Relaxed structures from a DFT study of P on In's site in InAl7N8 (Cm)

They can include metastable forms and reference structures, such as a clean host or a free molecule. Learned potentials proposed many of the starting structures, and made any amorphous part.

A periodic cell (Al28In3N32P, charge +1, net moment 1 μB), relaxed in HSE06:
64
Lattice="-5.0701 6.3149 5.4776 5.0701 6.3149 -5.4776 -5.1002 6.3149 -5.4806" pbc="T T T"
Al -0.018 11.096 -8.232
N -0.716 9.525 -7.485
Al -2.611 9.479 -7.317
Al -2.52 12.63 -7.299
N -0.593 12.63 -7.275
Al -2.612 15.781 -7.316
N -2.875 6.315 -5.467
Al -0.124 6.315 -5.454
N 1.821 6.315 -5.453
Al -5.095 9.429 -5.483
N -3.159 9.474 -5.456
In -0.01 9.514 -5.493
N 2.112 9.456 -5.467
In -5.103 12.63 -5.472
N -2.99 12.63 -5.47
Al -5.096 15.831 -5.483
N -3.159 15.786 -5.455
Al -0.016 12.629 -5.409
N -5.738 7.715 -4.641
Al 2.464 7.85 -4.55
N -5.737 17.545 -4.641
N -0.656 7.824 -4.473
Al -2.539 7.888 -4.534
N -5.74 10.881 -4.481
Al -2.552 11.06 -4.512
Al -2.552 14.199 -4.512
N -5.74 14.379 -4.481
N -0.665 11.187 -4.402
Al -5.088 7.849 -2.755
N -3.19 4.722 -2.726
Al -0.01 4.753 -2.731
N 1.916 4.758 -2.725
N -3.19 7.907 -2.726
Al -0.01 7.877 -2.731
N 1.915 7.872 -2.725
Al -5.095 11.016 -2.734
N -3.173 11.038 -2.701
Al 0 11.061 -2.662
Al -5.095 14.243 -2.734
N -3.173 14.222 -2.701
N -0.705 6.315 -1.958
N -5.787 9.42 -2.007
N -5.662 12.63 -1.863
Al -2.503 3.164 -1.828
N -0.578 3.158 -1.813
Al -2.596 6.315 -1.83
Al -2.503 9.466 -1.828
N -0.579 9.472 -1.813
Al -7.587 12.629 -1.817
Al -2.683 12.63 -1.78
N -0.708 12.63 -1.627
N -3.13 6.315 0.034
In -5.08 9.431 -0.015
N -2.958 9.489 0.011
P -0.115 12.63 -0.01
Al -7.608 11.056 0.943
Al -2.605 11.095 0.927
Al -2.528 4.719 0.96
Al -2.528 7.911 0.96
N -5.726 11.121 1.004
N -5.735 7.758 1.075
N -3.169 4.755 2.772
Al -5.07 7.883 2.816
N -3.169 7.874 2.773

A periodic cell (Al28In3N32P, charge +2), relaxed in DD-RSH-CAM:
64
Lattice="-5.0701 6.3149 5.4776 5.0701 6.3149 -5.4776 -5.1002 6.3149 -5.4806" pbc="T T T"
Al -0.005 11.099 -8.205
N -0.708 9.529 -7.482
Al -2.601 9.499 -7.328
Al -2.52 12.63 -7.302
N -0.592 12.63 -7.268
Al -2.6 15.76 -7.328
P -5.091 6.313 -5.456
N -3.397 6.315 -5.47
Al -0.069 6.315 -5.461
N 1.861 6.315 -5.455
N 2.12 9.438 -5.459
N -3.157 9.489 -5.466
In -0.02 9.489 -5.48
In -5.097 12.63 -5.474
N -2.981 12.63 -5.473
N -3.157 15.771 -5.466
N -5.629 7.692 -4.662
N -5.629 17.565 -4.66
Al 2.521 7.843 -4.557
N -0.749 7.773 -4.511
Al -2.622 7.921 -4.521
N -5.734 10.883 -4.473
Al -2.543 11.072 -4.507
Al -2.543 14.187 -4.506
N -5.735 14.377 -4.473
N -0.655 11.181 -4.391
Al -0.032 4.769 -2.762
N 1.914 4.765 -2.755
Al -0.032 7.861 -2.762
N 1.914 7.865 -2.755
N -3.187 4.719 -2.713
Al -5.075 7.845 -2.729
N -3.187 7.91 -2.713
Al -5.102 11.019 -2.722
Al 0.021 11.038 -2.663
N -3.16 11.06 -2.685
Al -5.103 14.24 -2.722
N -3.161 14.2 -2.685
N -0.702 6.315 -1.963
N -5.778 9.415 -2.004
Al -7.652 12.63 -1.856
Al -2.499 3.155 -1.82
N -0.576 3.173 -1.825
Al -2.585 6.315 -1.82
Al -2.499 9.474 -1.82
N -0.576 9.457 -1.826
N -5.733 12.629 -1.813
Al -2.613 12.63 -1.765
N -0.557 12.63 -1.563
Al 0.017 3.144 -0.018
N -3.122 6.315 0.039
In -5.09 9.456 -0.002
N -2.95 9.507 0.018
Al 0.017 9.485 -0.018
Al -5.081 6.315 0.08
Al -2.55 11.102 0.921
Al -2.52 4.712 0.955
Al -2.52 7.918 0.955
Al -7.691 11.024 0.957
N -5.819 11.172 0.966
N -5.726 7.763 1.086
N -3.159 4.74 2.772
Al -5.049 7.907 2.813
N -3.16 7.891 2.772

A periodic cell (Al28In3N32P), relaxed in DD-RSH-CAM:
64
Lattice="-5.0701 6.3149 5.4776 5.0701 6.3149 -5.4776 -5.1002 6.3149 -5.4806" pbc="T T T"
Al -0.03 11.097 -8.254
N -0.711 9.519 -7.49
Al -2.605 9.47 -7.312
Al -2.511 12.63 -7.285
N -0.587 12.63 -7.273
Al -2.605 15.789 -7.312
N 1.764 6.315 -5.451
P 4.978 6.315 -5.478
Al -5.105 9.393 -5.469
N -3.152 9.455 -5.452
In 0.005 9.533 -5.501
N 2.117 9.468 -5.475
In -5.104 12.63 -5.46
N -2.987 12.63 -5.457
N -3.152 15.805 -5.452
Al -5.105 15.867 -5.469
Al -0.332 6.315 -5.442
N -5.798 7.721 -4.625
Al 2.424 7.838 -4.556
N -5.798 17.538 -4.625
Al -2.47 7.876 -4.541
N -5.733 10.866 -4.495
Al -2.54 11.053 -4.51
Al -2.54 14.206 -4.51
N -5.733 14.394 -4.495
N -0.588 7.9 -4.412
N -0.658 11.198 -4.4
Al -5.101 7.848 -2.777
Al -5.073 11.009 -2.758
Al -5.073 14.25 -2.758
N -3.19 4.732 -2.743
Al 0.016 4.737 -2.698
N 1.929 4.757 -2.7
N -3.19 7.898 -2.743
Al 0.016 7.893 -2.698
N 1.929 7.873 -2.7
N -3.162 11.023 -2.71
N -3.162 14.237 -2.71
Al -0.012 11.082 -2.646
N -0.698 6.315 -1.953
N -5.781 9.426 -2.012
N -5.598 12.63 -1.972
N -0.573 3.144 -1.795
Al -2.494 3.169 -1.832
Al -2.59 6.315 -1.842
Al -2.494 9.461 -1.832
N -0.573 9.485 -1.795
Al -7.523 12.63 -1.837
Al -2.72 12.63 -1.762
N -0.757 12.63 -1.629
N -3.121 6.315 0.03
In -5.065 9.411 -0.023
N -2.953 9.476 0.003
N -7.411 12.63 -0.022
Al -5.081 6.315 0.07
Al -7.541 11.069 0.936
Al -2.646 11.106 0.921
Al -2.517 4.716 0.96
Al -2.517 7.914 0.96
N -5.728 7.746 1.077
N -5.658 11.045 1.066
N -3.169 4.759 2.772
Al -5.082 7.863 2.831
N -3.169 7.87 2.772

A periodic cell (Al28In3N32P, charge +1, net moment 1 μB), relaxed in DD-RSH-CAM:
64
Lattice="-5.0701 6.3149 5.4776 5.0701 6.3149 -5.4776 -5.1002 6.3149 -5.4806" pbc="T T T"
Al -0.018 11.099 -8.232
N -0.716 9.527 -7.488
Al -2.611 9.481 -7.319
Al -2.519 12.63 -7.299
N -0.593 12.63 -7.273
Al -2.611 15.778 -7.318
N -2.862 6.315 -5.468
Al -0.12 6.315 -5.453
N 1.823 6.315 -5.454
N -3.157 9.475 -5.457
In -0.013 9.512 -5.491
N 2.111 9.454 -5.467
In -5.105 12.63 -5.473
N -2.988 12.63 -5.47
N -3.157 15.785 -5.456
Al -0.016 12.629 -5.404
N -5.74 7.713 -4.642
Al 2.464 7.849 -4.551
N -5.739 17.547 -4.642
N -0.658 7.82 -4.473
Al -2.538 7.889 -4.533
N -5.741 10.877 -4.481
Al -2.551 11.063 -4.51
Al -2.55 14.197 -4.511
N -5.741 14.382 -4.481
N -0.665 11.188 -4.399
Al -5.088 7.847 -2.754
N -3.19 4.722 -2.726
Al -0.012 4.755 -2.733
N 1.914 4.758 -2.727
N -3.19 7.907 -2.725
Al -0.012 7.875 -2.733
N 1.914 7.872 -2.726
Al -5.097 11.014 -2.736
N -3.175 11.039 -2.7
Al 0 11.06 -2.66
Al -5.097 14.245 -2.736
N -3.175 14.221 -2.7
N -0.706 6.315 -1.96
N -5.786 9.418 -2.01
N -5.663 12.63 -1.864
Al -2.503 3.163 -1.827
N -0.58 3.159 -1.814
Al -2.595 6.315 -1.83
Al -2.504 9.467 -1.826
N -0.58 9.47 -1.815
Al -7.586 12.629 -1.82
Al -2.682 12.63 -1.779
N -0.708 12.63 -1.624
Al 0.005 3.114 -0.004
N -3.128 6.315 0.036
In -5.083 9.432 -0.014
N -2.959 9.491 0.011
Al 0.004 9.517 -0.004
P -0.116 12.63 -0.008
Al -7.607 11.056 0.944
Al -2.605 11.096 0.926
Al -2.527 4.716 0.959
Al -2.527 7.915 0.959
N -5.727 11.125 1.004
N -5.735 7.756 1.079
N -3.169 4.753 2.772
Al -5.07 7.885 2.818
N -3.169 7.876 2.772
